Relaxed point defects in CaGa2O4 (P21/c)

Each is one defect in a periodic cell, named by the atoms that it adds and removes. Nearby atoms may have rearranged, and its site needn't be the most stable one. Unless it was free, the lattice is the bulk crystal's, which may come from another functional.

Mo in place of one Ga atom (Ca16Ga31MoO64, charge +2, atomic moments summing to 0.9 μB), loosely relaxed in r2SCAN:
112
Lattice="7.9661 -8.8084 -0.0104 -7.9661 -8.8084 0.0104 -7.0842 0 -10.5406" pbc="T T T"
O -3.351 -9.742 -10.271
O -5.454 -8.161 -10.158
O -4.955 -13.984 -10.103
O -13.45 -8.191 -10.053
O -4.99 -5.229 -10.062
O -11.224 -10.305 -9.983
O -5.976 -11.093 -9.84
O -6.074 -2.29 -9.812
Ga -9.606 -9.628 -9.394
Ga -1.635 -9.541 -9.437
Ga -12.854 -9.785 -9.306
Ga -9.053 -12.641 -9.176
Ga -4.935 -9.763 -9.22
Ga -9.108 -3.868 -9.182
Ca -7.18 -15.698 -9.144
Ca -7.274 -6.865 -9.139
Ga -5.793 -12.75 -9.043
Ca -11.524 -6.771 -8.958
Ga -5.814 -3.928 -9.046
Ca -3.517 -6.683 -8.794
O -7.464 -13.414 -8.631
O -7.501 -4.57 -8.6
O -9.459 -8.018 -8.471
O -1.473 -7.977 -8.466
O -1.377 -11.008 -8.371
O -2.283 -13.793 -8.291
O -9.108 -11.013 -8.27
O -2.27 -4.899 -8.259
O -12.306 -9.338 -7.586
O -4.324 -9.29 -7.571
O -5.509 -15.431 -7.515
O -5.544 -6.635 -7.532
O -5.143 -12.405 -7.321
O -5.14 -3.623 -7.335
O -7.131 -9.075 -7.204
O 0.829 -9.083 -7.119
Ga -8.789 -8.34 -6.76
Ca -3.106 -2.329 -6.85
Ca 0.527 -11.36 -6.686
Ca -3.128 -11.117 -6.726
Ga -0.814 -8.321 -6.735
Ga 2.443 -8.286 -6.673
Ga -1.747 -14.186 -6.558
Ca -7.427 -11.349 -6.621
Ga -5.581 -8.268 -6.623
Ga -1.735 -5.368 -6.537
Ga -5.033 -14.03 -6.408
Ga -5.029 -5.231 -6.42
O -8.524 -6.677 -6.025
O -0.542 -6.656 -6.016
O -3.381 -14.653 -5.86
O -3.386 -5.955 -5.942
O -1.23 -12.575 -5.77
O -9.658 -9.561 -5.697
O -1.72 -9.54 -5.708
O -1.185 -3.791 -5.74
O 2.62 -8.073 -4.853
O -5.881 -13.857 -4.759
O -5.524 -8.037 -4.811
O -5.859 -5.041 -4.786
O -3.705 -2.952 -4.722
O -3.73 -11.75 -4.634
O -6.577 -10.952 -4.466
O 1.419 -10.979 -4.548
Ga -2.07 -12.399 -4.124
Ga -2.075 -3.591 -4.138
Ga -5.37 -12.248 -3.966
Ga -5.33 -3.439 -4.007
Ga -9.582 -9.359 -3.89
Ga -1.564 -9.336 -3.895
Ga 1.645 -9.292 -3.915
Ca -7.599 -6.273 -3.915
Ca 0.297 -6.247 -3.899
Ca -3.948 -15.266 -3.783
Ca -3.99 -6.518 -3.761
Ga -6.355 -9.279 -3.739
O 0.049 -8.542 -3.415
O -8.031 -8.546 -3.266
O -1.934 -14.021 -3.207
O -1.972 -5.208 -3.221
O -1.587 -10.99 -3.026
O -2.751 -8.285 -2.963
O -1.591 -2.197 -3.02
O 5.12 -8.338 -2.892
O -5.899 -6.586 -2.264
O -4.79 -3.838 -2.274
O -4.807 -12.716 -2.246
O 2.417 -9.589 -2.159
O 2.201 -6.701 -2.146
O 0.424 -12.988 -1.959
O -5.644 -9.603 -2.047
O 0.4 -4.3 -1.967
Ca 4.509 -10.951 -1.61
Ca -3.558 -10.879 -1.572
Ga -1.23 -13.676 -1.508
Ga -1.293 -4.923 -1.503
Ga 2.007 -13.754 -1.379
Ca 0.027 -10.767 -1.358
Ga 6.044 -7.87 -1.353
Ca 0.143 -1.965 -1.387
Ga 1.992 -4.971 -1.327
Ga -2.218 -7.859 -1.235
Mo 2.841 -8.142 -1.066
Ga -5.482 -7.984 -1.129
O -0.901 -15.321 -0.761
O -1.032 -6.554 -0.731
O -2.035 -12.405 -0.459
O -1.616 -9.437 -0.46
O 6.401 -9.447 -0.479
O -3.839 -7.408 -0.514
O 4.325 -7.246 -0.523
O -2.086 -3.63 -0.461

Pt in place of one Ga atom (Ca16Ga31O64Pt, charge +1), loosely relaxed in r2SCAN:
112
Lattice="7.9661 -8.8084 -0.0104 -7.9661 -8.8084 0.0104 -7.0842 0 -10.5406" pbc="T T T"
O -3.152 -9.723 -10.411
O -5.237 -8.123 -10.29
O -5.013 -14.009 -10.099
O -5.054 -5.252 -10.057
O -11.24 -10.251 -9.999
O -13.425 -8.167 -10.01
O -5.862 -11.088 -9.908
O -6.091 -2.282 -9.784
Ga -1.468 -9.535 -9.459
Ga -4.805 -9.719 -9.406
Ga -9.615 -9.63 -9.361
Ga -12.868 -9.778 -9.286
Ca -7.114 -6.862 -9.264
Ca -7.154 -15.653 -9.15
Ga -9.092 -3.885 -9.212
Ga -9.103 -12.652 -9.149
Ga -5.792 -12.717 -9.058
Ca -11.53 -6.775 -8.971
Ca -3.513 -6.715 -8.963
Ga -5.815 -3.926 -9.048
O -7.471 -13.346 -8.605
O -7.499 -4.603 -8.619
O -1.453 -7.98 -8.459
O -1.357 -11.019 -8.403
O -9.471 -8.024 -8.438
O -2.308 -13.766 -8.317
O -9.166 -11.023 -8.231
O -2.285 -4.95 -8.24
O -4.357 -9.356 -7.668
O -12.349 -9.373 -7.555
O -5.511 -15.453 -7.49
O -5.5 -6.703 -7.54
O -5.142 -12.422 -7.326
O -5.147 -3.655 -7.328
O 0.802 -9.09 -7.099
O -7.187 -9.138 -7.049
Ca -3.138 -11.115 -6.759
Ca -3.143 -2.308 -6.758
Ca 0.538 -11.369 -6.685
Ga -8.827 -8.323 -6.707
Ga -0.83 -8.304 -6.718
Ga -1.751 -14.166 -6.588
Ca -7.406 -11.421 -6.631
Ga -5.571 -8.345 -6.646
Ga 2.416 -8.307 -6.635
Ga -1.776 -5.367 -6.505
Ga -5.027 -14.039 -6.403
Ga -5.055 -5.284 -6.429
O -8.527 -6.638 -6.034
O -0.564 -6.64 -5.988
O -3.37 -14.641 -5.859
O -1.256 -12.548 -5.794
O -3.409 -5.844 -5.802
O -1.252 -3.744 -5.751
O -1.785 -9.51 -5.716
O -9.871 -9.407 -5.625
O -5.882 -13.856 -4.763
O -5.451 -8.108 -4.829
O 2.605 -8.103 -4.821
O -5.936 -5.05 -4.825
O -3.757 -11.745 -4.655
O 1.405 -10.99 -4.587
O -3.73 -2.865 -4.577
O -6.619 -10.98 -4.442
Ga -2.095 -12.384 -4.141
Ga -2.09 -3.601 -4.12
Ga -5.389 -3.472 -4.011
Ga -5.383 -12.253 -3.943
Ga -1.594 -9.336 -3.901
Ca 0.362 -6.315 -3.865
Ca -7.678 -6.241 -3.909
Ca -3.938 -15.28 -3.771
Ga -9.67 -9.351 -3.818
Ga -6.407 -9.274 -3.774
Ga 1.666 -9.332 -3.825
Ca -4.035 -6.495 -3.684
O 0.023 -8.573 -3.432
O -8.094 -8.503 -3.376
O -1.924 -13.999 -3.213
O -1.947 -5.209 -3.215
O -1.613 -10.99 -3.022
O -1.591 -2.196 -2.991
O -2.783 -8.302 -2.945
O 4.986 -8.378 -2.662
O -6.003 -6.628 -2.273
O -4.781 -4.052 -2.336
O -4.8 -12.705 -2.232
O 2.321 -6.756 -2.248
O 2.276 -9.836 -2.129
O -5.729 -9.604 -2.054
O 0.416 -12.894 -1.956
O 0.474 -4.392 -1.972
Ca 4.393 -11.079 -1.717
Ca -3.565 -10.871 -1.566
Ga -1.242 -13.596 -1.506
Ga -1.242 -4.928 -1.514
Ga 1.92 -13.801 -1.379
Ca 0.113 -10.635 -1.403
Ca 0.157 -2.014 -1.384
Ga 2.094 -5.106 -1.343
Pt 3.2 -8.252 -1.221
Ga -2.251 -7.864 -1.223
Ga 6.032 -7.715 -1.184
Ga -5.535 -7.997 -1.128
O -0.736 -15.222 -0.807
O -1.067 -6.558 -0.724
O -3.886 -7.366 -0.562
O 4.477 -6.885 -0.491
O -2.033 -3.603 -0.491
O -2.113 -12.406 -0.425
O -1.615 -9.418 -0.423
O 6.642 -9.277 -0.413

Pt in place of one Ga atom (Ca16Ga31O64Pt, charge +3, atomic moments summing to 1.8 μB), loosely relaxed in r2SCAN:
112
Lattice="7.9661 -8.8084 -0.0104 -7.9661 -8.8084 0.0104 -7.0842 0 -10.5406" pbc="T T T"
O -3.119 -9.721 -10.398
O -5.133 -8.09 -10.308
O -5.076 -14.008 -10.093
O -11.293 -10.183 -10.061
O -5.818 -11.041 -9.961
O -13.48 -8.148 -10.003
O -4.927 -5.219 -10.05
O -6.086 -2.313 -9.753
Ga -1.383 -9.508 -9.493
Ga -4.776 -9.711 -9.362
Ga -9.672 -9.636 -9.374
Ga -12.907 -9.762 -9.287
Ca -7.174 -15.561 -9.155
Ga -9.143 -12.648 -9.16
Ga -9.036 -3.856 -9.204
Ga -5.797 -12.665 -9.077
Ca -7.344 -6.868 -9.073
Ca -11.552 -6.742 -8.988
Ga -5.768 -3.953 -9.02
Ca -3.564 -6.731 -8.79
O -7.482 -13.256 -8.6
O -7.463 -4.591 -8.572
O -9.508 -8.02 -8.463
O -1.409 -7.969 -8.488
O -2.259 -13.77 -8.366
O -1.337 -10.989 -8.423
O -9.249 -11.025 -8.236
O -2.273 -4.984 -8.237
O -12.341 -9.361 -7.565
O -4.356 -9.269 -7.644
O -5.538 -15.417 -7.51
O -5.567 -6.681 -7.512
O -5.128 -12.371 -7.354
O -5.118 -3.659 -7.296
O -7.225 -9.127 -7.14
O 0.823 -9.109 -7.066
Ca -3.12 -11.075 -6.761
Ca -3.173 -2.321 -6.753
Ca -7.451 -11.423 -6.66
Ca 0.569 -11.376 -6.662
Ga -8.868 -8.332 -6.739
Ga -0.804 -8.312 -6.73
Ga 2.427 -8.27 -6.675
Ga -1.75 -14.148 -6.623
Ga -5.648 -8.329 -6.626
Ga -1.778 -5.389 -6.499
Ga -5.032 -13.997 -6.443
Ga -5.057 -5.28 -6.398
O -8.521 -6.642 -6.099
O -0.548 -6.648 -6
O -3.375 -14.645 -5.938
O -1.247 -12.55 -5.798
O -3.417 -5.924 -5.831
O -1.76 -9.496 -5.706
O -1.266 -3.77 -5.737
O -9.863 -9.432 -5.647
O 2.616 -8.054 -4.852
O -5.871 -13.83 -4.788
O -5.683 -8.03 -4.804
O -5.897 -5.008 -4.787
O -3.766 -11.734 -4.671
O 1.415 -10.964 -4.506
O -3.699 -2.821 -4.52
O -6.672 -10.938 -4.436
Ga -2.102 -12.374 -4.154
Ga -2.085 -3.646 -4.101
Ga -5.404 -12.217 -3.974
Ca -7.651 -6.19 -3.996
Ga -5.355 -3.438 -3.967
Ca -3.9 -15.271 -3.858
Ga -9.765 -9.456 -3.86
Ga -1.578 -9.328 -3.893
Ga 1.673 -9.271 -3.881
Ca 0.362 -6.281 -3.907
Ga -6.5 -9.256 -3.708
Ca -4.059 -6.526 -3.664
O 0.049 -8.569 -3.368
O -1.94 -14.009 -3.246
O -8.278 -8.464 -3.198
O -1.988 -5.25 -3.19
O -1.61 -10.991 -3.033
O -1.544 -2.239 -2.988
O -2.791 -8.323 -2.944
O 5.01 -8.375 -2.63
O -6.069 -6.629 -2.268
O -4.818 -3.992 -2.269
O -4.859 -12.659 -2.243
O 2.477 -6.75 -2.2
O 2.446 -9.626 -2.146
O -5.804 -9.59 -2.03
O 0.466 -4.533 -2.018
O 0.368 -12.901 -1.938
Ga -1.381 -16.79 -1.564
Ca 4.502 -11.149 -1.639
Ca -3.575 -10.864 -1.585
Ga -1.286 -13.626 -1.528
Ga -1.246 -5.034 -1.494
Ga 1.882 -13.8 -1.373
Ca 0.074 -10.648 -1.426
Ca 0.214 -2.204 -1.362
Ga 2.101 -5.085 -1.327
Pt 3.319 -8.209 -1.162
Ga -2.279 -7.894 -1.209
Ga -5.56 -7.987 -1.105
O -0.819 -15.267 -0.818
O -3.912 -7.315 -0.603
O -1.079 -6.624 -0.647
O 6.7 -9.434 -0.484
O -1.929 -3.637 -0.492
O -2.184 -12.465 -0.441
O -1.655 -9.465 -0.434
O 4.521 -7.063 -0.365

Pt in place of one Ga atom (Ca16Ga31O64Pt, charge -1), loosely relaxed in r2SCAN:
112
Lattice="7.9661 -8.8084 -0.0104 -7.9661 -8.8084 0.0104 -7.0842 0 -10.5406" pbc="T T T"
O -4.808 -13.958 -10.093
O -11.274 -10.27 -10.053
O -3.305 -10.187 -10.089
O -13.464 -8.208 -10.114
O -5.502 -8.219 -10.107
O -4.874 -5.116 -10.149
O -6.129 -2.245 -9.801
O -6.11 -11.051 -9.622
Ga -9.639 -9.686 -9.423
Ga -1.661 -9.713 -9.389
Ga -12.881 -9.784 -9.298
Ga -9.091 -12.74 -9.182
Ga -4.876 -9.763 -9.248
Ca -7.246 -15.799 -9.109
Ga -5.773 -12.781 -9.088
Ca -7.26 -6.98 -9.142
Ca -3.564 -6.758 -9.054
Ga -9.156 -3.952 -9.12
Ga -5.84 -3.932 -9.128
Ca -11.549 -6.796 -8.968
O -7.459 -13.476 -8.69
O -7.489 -4.666 -8.714
O -9.529 -8.08 -8.494
O -1.503 -8.078 -8.502
O -9.173 -11.087 -8.31
O -1.286 -11.11 -8.257
O -2.285 -5.029 -8.273
O -2.261 -13.936 -8.216
O -12.322 -9.315 -7.589
O -4.294 -9.23 -7.578
O -5.484 -6.61 -7.561
O -5.53 -15.443 -7.496
O -5.103 -12.481 -7.384
O -5.167 -3.607 -7.394
O -7.167 -8.95 -7.259
O 0.811 -9.056 -7.157
Ca -7.357 -11.409 -6.769
Ga -0.869 -8.355 -6.755
Ga -8.849 -8.334 -6.777
Ca -3.132 -2.325 -6.823
Ca 0.445 -11.345 -6.657
Ga -5.563 -8.257 -6.645
Ga 2.421 -8.285 -6.631
Ga -1.792 -5.359 -6.524
Ga -1.929 -14.165 -6.419
Ca -3.402 -11.014 -6.414
Ga -5.062 -5.205 -6.446
Ga -5.225 -14.014 -6.325
O -8.7 -6.69 -5.967
O -0.636 -6.686 -6.045
O -3.424 -5.724 -5.753
O -1.255 -3.732 -5.795
O -3.563 -14.532 -5.664
O -1.413 -12.511 -5.731
O -9.682 -9.584 -5.727
O -1.707 -9.569 -5.68
O -5.791 -10.647 -5.311
O -6.434 -13.614 -4.965
O -6.013 -4.974 -4.862
O 2.627 -8.04 -4.829
O -5.466 -7.883 -4.839
O -3.717 -2.888 -4.686
O 1.464 -10.912 -4.621
Pt -5.139 -12.194 -4.126
Ga -2.09 -3.589 -4.146
Ga -5.363 -3.423 -4.063
Ga -1.901 -12.314 -3.959
O -3.433 -11.153 -3.967
Ca -7.556 -6.508 -3.979
Ga -9.474 -9.393 -3.92
Ga -6.029 -9.42 -3.93
Ga -1.54 -9.375 -3.85
Ca 0.214 -6.268 -3.896
Ga 1.685 -9.267 -3.831
Ca -3.975 -6.424 -3.669
Ca -3.936 -15.231 -3.55
O -7.763 -8.86 -3.48
O 0.054 -8.509 -3.465
O -1.685 -13.987 -3.195
O -1.895 -5.158 -3.169
O -2.554 -17.01 -3.007
O -2.704 -8.23 -2.987
O -1.589 -2.211 -3.01
O -1.174 -10.969 -2.941
O -4.493 -13.173 -2.429
O -4.773 -3.943 -2.372
O 1.906 -6.651 -2.287
O -5.967 -6.594 -2.252
O -5.526 -9.625 -2.126
O 2.376 -9.628 -2.116
O 0.436 -4.097 -1.743
Ca -3.547 -11.027 -1.624
Ca 4.426 -10.946 -1.587
O 0.463 -12.879 -1.542
Ga 2.046 -13.771 -1.357
Ga -1.168 -13.712 -1.416
Ga 2.036 -4.986 -1.442
Ga -1.231 -4.853 -1.425
Ca 0.171 -1.8 -1.423
Ca 0.229 -10.599 -1.227
Ga -5.455 -8.022 -1.179
Ga 2.463 -8.018 -1.184
Ga 5.779 -7.871 -1.231
Ga -2.204 -7.841 -1.244
O -0.993 -15.395 -0.693
O 4.109 -7.325 -0.68
O -1.011 -6.544 -0.737
O -3.846 -7.343 -0.58
O 6.317 -9.48 -0.475
O -1.633 -9.433 -0.465
O -2.206 -12.546 -0.441
O -2.247 -3.721 -0.398

Pt in place of one Ga atom (Ca16Ga31O64Pt, charge -3), loosely relaxed in r2SCAN:
112
Lattice="7.9661 -8.8084 -0.0104 -7.9661 -8.8084 0.0104 -7.0842 0 -10.5406" pbc="T T T"
O -11.409 -9.704 -10.499
O -13.478 -8.067 -10.218
O -4.781 -13.86 -10.136
O -5.458 -8.283 -10.063
O -4.946 -5.25 -10.066
O -5.763 -2.412 -10.097
O -3.148 -10.232 -9.928
O -6.006 -11.174 -9.704
Ga -4.825 -9.86 -9.273
Ga -1.467 -9.659 -9.302
Ga -13.076 -9.649 -9.253
Ga -9.986 -9.508 -9.316
Ca -7.207 -6.98 -9.26
Ga -9.147 -12.656 -9.161
Ga -9.111 -3.938 -9.152
Ca -7.15 -15.832 -9.089
Ga -5.813 -3.928 -9.101
Ca -11.569 -6.797 -9
Ga -5.746 -12.894 -8.923
Ca -3.54 -6.839 -8.918
O -7.471 -4.688 -8.763
O -7.535 -13.327 -8.575
O -9.337 -7.914 -8.503
O -9.393 -11.004 -8.346
O -1.358 -8.079 -8.316
O -2.31 -5.024 -8.274
O -2.305 -13.81 -8.217
O -1.166 -11.13 -8.229
O 1.264 -9.506 -8.172
O -11.734 -9.255 -8.013
O -5.465 -14.997 -7.831
O -4.304 -9.277 -7.572
O -5.54 -6.628 -7.538
O -5.231 -3.601 -7.341
O -5.129 -12.305 -7.224
O -7.154 -9.097 -7.076
Ca -7.442 -11.383 -6.751
Ca -3.087 -11.091 -6.751
Ga -8.81 -8.304 -6.765
Ca -3.217 -2.191 -6.769
Ga -5.558 -8.278 -6.665
Ca 0.585 -11.252 -6.606
Ga -0.596 -8.262 -6.581
Ga -1.77 -14.186 -6.493
Pt 1.732 -8.597 -6.454
Ga -1.856 -5.313 -6.502
Ga -5.023 -14.03 -6.399
Ga -5.128 -5.217 -6.41
O -8.551 -6.671 -5.951
O -0.765 -6.594 -5.824
O -3.488 -5.739 -5.767
O -1.313 -3.676 -5.791
O -3.387 -14.54 -5.701
O -1.203 -12.578 -5.727
O -1.569 -9.578 -5.677
O -9.746 -9.476 -5.697
O -5.364 -8.03 -4.867
O -5.921 -13.797 -4.785
O -6.004 -5.002 -4.799
O 2.402 -7.864 -4.656
O -3.678 -11.631 -4.579
O -6.555 -10.945 -4.603
O -3.78 -2.845 -4.636
O 1.308 -11.033 -4.338
Ga -2.05 -12.401 -4.093
Ga -2.13 -3.541 -4.129
Ga -5.351 -12.207 -4.027
Ga -5.381 -3.46 -3.956
Ga -9.566 -9.309 -3.89
Ga -6.298 -9.264 -3.888
Ca 0.441 -6.381 -3.871
Ga -1.511 -9.385 -3.848
Ga 1.669 -9.313 -3.792
Ca -7.664 -6.275 -3.82
Ca -4.017 -15.262 -3.661
Ca -3.969 -6.498 -3.629
O -7.948 -8.555 -3.441
O -1.924 -14.004 -3.157
O 0.031 -8.615 -3.204
O -1.965 -5.145 -3.213
O -1.527 -11.034 -2.962
O -1.613 -2.15 -3.01
O -2.762 -8.379 -2.938
O 5.232 -8.237 -2.927
O -4.807 -12.7 -2.306
O -5.925 -6.673 -2.272
O -4.754 -3.955 -2.296
O -5.617 -9.626 -2.224
O 2.078 -6.571 -2.172
O 2.409 -9.627 -2.052
O 0.389 -4.167 -1.9
O 0.415 -13.023 -1.827
Ca -3.543 -10.859 -1.675
Ca 4.417 -10.939 -1.507
Ga -1.27 -4.896 -1.496
Ca 0.21 -1.849 -1.454
Ga 2.031 -13.848 -1.372
Ga -1.26 -13.69 -1.426
Ga 1.986 -4.912 -1.323
Ca 0.097 -10.682 -1.242
Ga -2.17 -7.88 -1.214
Ga 5.785 -7.871 -1.19
Ga -5.271 -8.126 -1.133
Ga 2.526 -8.02 -1.126
O -0.912 -6.575 -0.855
O -1.05 -15.34 -0.661
O -3.756 -7.077 -0.725
O 4.156 -7.428 -0.47
O -2.196 -12.458 -0.44
O 6.409 -9.456 -0.436
O -2.168 -3.703 -0.425
O -1.654 -9.414 -0.325

Pt in place of one Ga atom (Ca16Ga31O64Pt, charge -2, atomic moments summing to 0.9 μB), loosely relaxed in r2SCAN:
112
Lattice="7.9661 -8.8084 -0.0104 -7.9661 -8.8084 0.0104 -7.0842 0 -10.5406" pbc="T T T"
O -4.722 -13.855 -10.183
O -13.44 -8.104 -10.184
O -5.479 -8.285 -10.063
O -4.975 -5.247 -10.085
O -5.929 -2.389 -10.075
O -11.364 -10.073 -9.993
O -3.148 -10.178 -9.931
O -5.982 -11.207 -9.722
Ga -9.696 -9.601 -9.4
Ga -4.836 -9.866 -9.27
Ga -1.455 -9.645 -9.301
Ga -13.139 -9.699 -9.228
Ca -7.198 -6.956 -9.246
Ga -9.124 -3.943 -9.162
Ca -7.159 -15.802 -9.12
Ga -9.112 -12.67 -9.148
Ga -5.848 -3.933 -9.121
Ca -11.565 -6.82 -8.987
Ga -5.71 -12.945 -8.918
Ca -3.527 -6.833 -8.907
O -7.492 -4.704 -8.761
O -7.514 -13.379 -8.618
O -9.413 -8.008 -8.473
O -9.232 -11.011 -8.283
O -1.385 -8.041 -8.343
O -2.31 -4.992 -8.271
O -2.293 -13.844 -8.229
O -1.192 -11.139 -8.245
O 1.068 -9.394 -8.175
O -5.456 -14.885 -7.897
O -4.309 -9.275 -7.569
O -12.325 -9.183 -7.598
O -5.547 -6.626 -7.547
O -5.233 -3.586 -7.38
O -5.119 -12.284 -7.217
O -7.146 -9.093 -7.09
Ca -3.085 -11.075 -6.765
Ca -3.207 -2.192 -6.843
Ca -7.386 -11.394 -6.722
Ga -8.797 -8.327 -6.738
Ga -5.555 -8.27 -6.663
Ga -0.524 -8.286 -6.67
Ca 0.536 -11.25 -6.603
Ga -1.77 -14.191 -6.494
Pt 1.928 -8.594 -6.492
Ga -1.807 -5.342 -6.52
Ga -5.1 -5.199 -6.453
Ga -5 -14.009 -6.397
O -8.542 -6.679 -5.97
O -0.692 -6.629 -5.869
O -3.462 -5.787 -5.843
O -1.235 -3.731 -5.776
O -3.385 -14.602 -5.73
O -1.19 -12.601 -5.71
O -1.436 -9.625 -5.721
O -9.752 -9.491 -5.689
O -5.363 -8.043 -4.858
O -5.893 -13.815 -4.771
O -5.969 -4.998 -4.831
O -3.755 -2.901 -4.755
O 2.512 -7.941 -4.689
O -3.677 -11.658 -4.623
O -6.549 -10.949 -4.526
O 1.333 -10.995 -4.358
Ga -2.118 -3.54 -4.158
Ga -2.05 -12.376 -4.083
Ga -5.325 -12.219 -4.015
Ga -5.353 -3.437 -4.021
Ga -1.469 -9.373 -3.89
Ga -9.552 -9.302 -3.884
Ca -7.67 -6.248 -3.855
Ga -6.26 -9.27 -3.843
Ca 0.377 -6.3 -3.844
Ca -3.995 -15.257 -3.659
Ga 1.704 -9.3 -3.743
Ca -3.968 -6.478 -3.732
O -7.921 -8.565 -3.408
O -1.935 -13.986 -3.156
O 0.063 -8.58 -3.232
O -1.978 -5.148 -3.227
O -1.568 -10.992 -2.956
O -2.704 -8.289 -3.042
O -1.641 -2.152 -3.024
O 5.245 -8.23 -2.929
O -4.812 -12.663 -2.275
O -5.91 -6.564 -2.309
O -4.747 -3.87 -2.336
O 2.071 -6.582 -2.202
O -5.563 -9.571 -2.141
O 2.424 -9.615 -2.025
O 0.381 -4.197 -1.95
O 0.4 -12.991 -1.866
Ca -3.583 -10.861 -1.517
Ca 4.43 -10.896 -1.49
Ga -1.288 -4.882 -1.508
Ca 0.167 -1.866 -1.486
Ga -1.264 -13.681 -1.431
Ga 2.035 -13.731 -1.4
Ca 0.149 -10.709 -1.282
Ga -2.162 -7.867 -1.31
Ga 1.979 -4.926 -1.344
Ga -5.41 -7.973 -1.192
Ga 5.783 -7.855 -1.19
Ga 2.528 -7.999 -1.106
O -0.961 -6.562 -0.84
O -1.017 -15.338 -0.695
O -3.775 -7.306 -0.64
O -1.644 -9.438 -0.45
O 4.157 -7.367 -0.488
O -2.171 -12.443 -0.425
O 6.406 -9.444 -0.447
O -2.172 -3.693 -0.436

Pt in place of one Ga atom (Ca16Ga31O64Pt, atomic moments summing to 0.9 μB), loosely relaxed in r2SCAN:
112
Lattice="7.9661 -8.8084 -0.0104 -7.9661 -8.8084 0.0104 -7.0842 0 -10.5406" pbc="T T T"
O -3.306 -9.701 -10.376
O -4.952 -14.003 -10.099
O -5.065 -5.21 -10.062
O -13.43 -8.193 -10.043
O -5.499 -8.111 -9.995
O -11.222 -10.302 -9.944
O -5.95 -11.124 -9.837
O -6.097 -2.255 -9.787
Ga -1.609 -9.537 -9.485
Ga -9.586 -9.642 -9.365
Ga -12.853 -9.78 -9.278
Ga -4.935 -9.714 -9.33
Ca -7.197 -15.733 -9.177
Ga -9.087 -12.685 -9.164
Ca -7.181 -6.843 -9.17
Ga -9.129 -3.871 -9.211
Ga -5.806 -12.769 -9.044
Ca -3.577 -6.721 -9.05
Ga -5.828 -3.902 -9.046
Ca -11.532 -6.788 -8.944
O -7.481 -13.454 -8.659
O -7.519 -4.529 -8.575
O -1.491 -7.982 -8.488
O -1.411 -11.006 -8.411
O -9.436 -8.034 -8.443
O -2.303 -13.787 -8.297
O -9.104 -11.046 -8.261
O -2.31 -4.949 -8.259
O -4.311 -9.398 -7.623
O -12.332 -9.346 -7.55
O -5.533 -15.467 -7.505
O -5.458 -6.653 -7.497
O -5.167 -12.458 -7.313
O -5.143 -3.618 -7.331
O 0.787 -9.087 -7.158
O -7.094 -9.084 -7.088
Ca -3.147 -11.156 -6.761
Ga -0.858 -8.327 -6.751
Ca -3.109 -2.312 -6.793
Ca 0.517 -11.373 -6.712
Ga -8.748 -8.324 -6.727
Ga -1.762 -14.185 -6.561
Ca -7.402 -11.355 -6.61
Ga -5.474 -8.316 -6.648
Ga 2.391 -8.315 -6.636
Ga -1.757 -5.367 -6.539
Ga -5.041 -14.073 -6.393
Ga -5.023 -5.233 -6.407
O -0.581 -6.668 -6.014
O -8.515 -6.645 -6.022
O -3.384 -14.692 -5.856
O -1.251 -12.564 -5.79
O -3.376 -5.747 -5.759
O -1.204 -3.763 -5.765
O -9.66 -9.549 -5.705
O -1.781 -9.537 -5.724
O -5.89 -13.875 -4.759
O -5.254 -8.138 -4.841
O 2.565 -8.108 -4.825
O -5.919 -5.032 -4.801
O -3.735 -11.778 -4.657
O 1.417 -10.983 -4.632
O -3.703 -2.848 -4.611
O -6.536 -10.985 -4.466
Ga -2.071 -12.384 -4.128
Ga -2.067 -3.591 -4.142
Ga -5.362 -3.436 -4.018
Ga -5.354 -12.289 -3.944
Ga -9.467 -9.35 -3.898
Ga -1.614 -9.325 -3.908
Ca 0.345 -6.313 -3.877
Ca -7.661 -6.244 -3.869
Ga -6.224 -9.297 -3.802
Ga 1.625 -9.337 -3.821
Ca -3.951 -15.328 -3.724
Ca -3.991 -6.458 -3.686
O -7.878 -8.529 -3.468
O -0.007 -8.549 -3.469
O -1.9 -13.994 -3.214
O -1.922 -5.192 -3.214
O -1.612 -10.975 -3.022
O 5.281 -8.291 -2.951
O -1.522 -2.194 -3.032
O -2.767 -8.263 -2.939
O 2.188 -6.728 -2.271
O -5.931 -6.598 -2.262
O -4.748 -3.961 -2.327
O -4.789 -12.719 -2.228
O 2.175 -9.854 -2.12
O -5.623 -9.612 -2.049
O 0.431 -12.94 -1.934
O 0.457 -4.299 -1.923
Ca 4.433 -10.917 -1.747
Ga -1.225 -13.656 -1.492
Ca -3.549 -10.896 -1.536
Ga -1.248 -4.886 -1.503
Ga 1.992 -13.76 -1.375
Ca 0.095 -10.681 -1.358
Ga 2.058 -5.093 -1.35
Ca 0.161 -1.951 -1.39
Ga 5.9 -7.737 -1.276
Pt 3.011 -8.222 -1.18
Ga -2.225 -7.844 -1.214
Ga -5.492 -7.991 -1.136
O -0.79 -15.312 -0.83
O -1.079 -6.515 -0.694
O 4.383 -6.844 -0.606
O -1.644 -9.436 -0.452
O 6.451 -9.337 -0.491
O -3.858 -7.395 -0.51
O -2.089 -3.588 -0.486
O -2.084 -12.429 -0.439
